Relaxed structures: GaAs0.0625Sb0.9375/Al0.75Ga0.25Sb on GaSb(001)

Each layer is strained to the substrate's lattice, and an alloy is one quasirandom cell.

A superlattice of the two layers (Al19As2Ga29Sb46), relaxed in r2SCAN:
96
Lattice="8.6394 0 0 0 8.6394 0 0 0 36.7546" pbc="T T T"
Ga 0.006 4.32 0.734
Ga 4.314 4.32 0.734
Ga 0.102 -0.001 0.813
Ga 4.219 -0.001 0.818
Sb 6.481 -0.001 2.248
As 2.159 0 2.256
Sb 2.16 4.32 2.253
Sb 6.48 4.32 2.25
Ga 2.16 2.065 3.69
Ga 2.16 6.574 3.691
Ga 6.48 2.155 3.767
Ga 6.48 6.484 3.767
Sb 0.016 2.143 5.259
Sb 4.305 2.142 5.258
Sb 0.016 6.496 5.259
Sb 4.305 6.496 5.259
Ga 0 0 6.8
Ga 4.321 0 6.8
Ga 0.013 4.319 6.777
Ga 4.308 4.319 6.777
Sb 2.161 0 8.319
Sb 6.48 0 8.32
Sb 2.16 4.319 8.315
Sb 6.48 4.319 8.324
Ga 2.16 2.161 9.837
Ga 2.16 6.478 9.837
Ga 6.481 2.142 9.864
Ga 6.481 6.497 9.864
Sb 0.019 2.142 11.381
Sb 4.303 2.143 11.379
Sb 0.019 6.497 11.381
Sb 4.303 6.496 11.38
Ga 4.223 0 12.95
Ga 0.003 4.319 12.869
Ga 4.318 4.319 12.869
Ga 0.098 0 12.954
As 2.164 0 14.389
Sb 6.477 0 14.39
Sb 2.161 4.319 14.383
Sb 6.481 4.319 14.389
Ga 2.165 2.066 15.822
Ga 2.165 6.573 15.822
Ga 6.48 2.157 15.909
Ga 6.48 6.483 15.908
Sb 0.024 2.139 17.397
Sb 4.301 2.146 17.403
Sb 0.024 6.5 17.396
Sb 4.301 6.493 17.402
Al 0.027 4.32 18.923
Ga 4.292 4.32 18.921
Al 0.003 -0.001 18.968
Al 4.318 -0.001 18.968
Sb 6.478 0 20.511
Sb 2.169 4.321 20.503
Sb 6.47 4.32 20.451
Sb 2.163 8.638 20.519
Al 6.472 2.173 22.04
Al 6.472 6.466 22.041
Al 2.166 2.163 22.058
Al 2.165 6.476 22.064
Sb 4.323 2.164 23.611
Sb 8.634 2.166 23.59
Sb 4.326 6.476 23.616
Sb 8.631 6.474 23.596
Al 8.634 0.004 25.144
Al 8.636 4.316 25.147
Ga 4.324 0.003 25.151
Ga 4.322 4.317 25.154
Sb 2.167 0 26.691
Sb 6.47 0.008 26.699
Sb 2.165 4.32 26.687
Sb 6.472 4.314 26.696
Al 2.166 2.166 28.24
Ga 6.467 2.165 28.24
Al 2.167 6.475 28.243
Al 6.469 6.477 28.243
Sb 4.327 2.17 29.796
Sb 8.627 2.164 29.777
Sb 4.321 6.47 29.805
Sb 8.635 6.476 29.785
Al 4.324 0.002 31.339
Al 8.634 0.003 31.327
Al 8.623 4.318 31.342
Ga 4.331 4.317 31.353
Sb 2.157 0.004 32.874
Sb 6.482 0 32.887
Sb 2.162 4.317 32.872
Sb 6.473 4.32 32.928
Al 2.162 2.161 34.425
Al 2.162 6.479 34.42
Al 6.477 2.136 34.468
Al 6.477 6.504 34.467
Sb 0.021 2.141 35.995
Sb 4.298 2.138 35.998
Sb 0.022 6.498 35.993
Sb 4.296 6.501 35.996
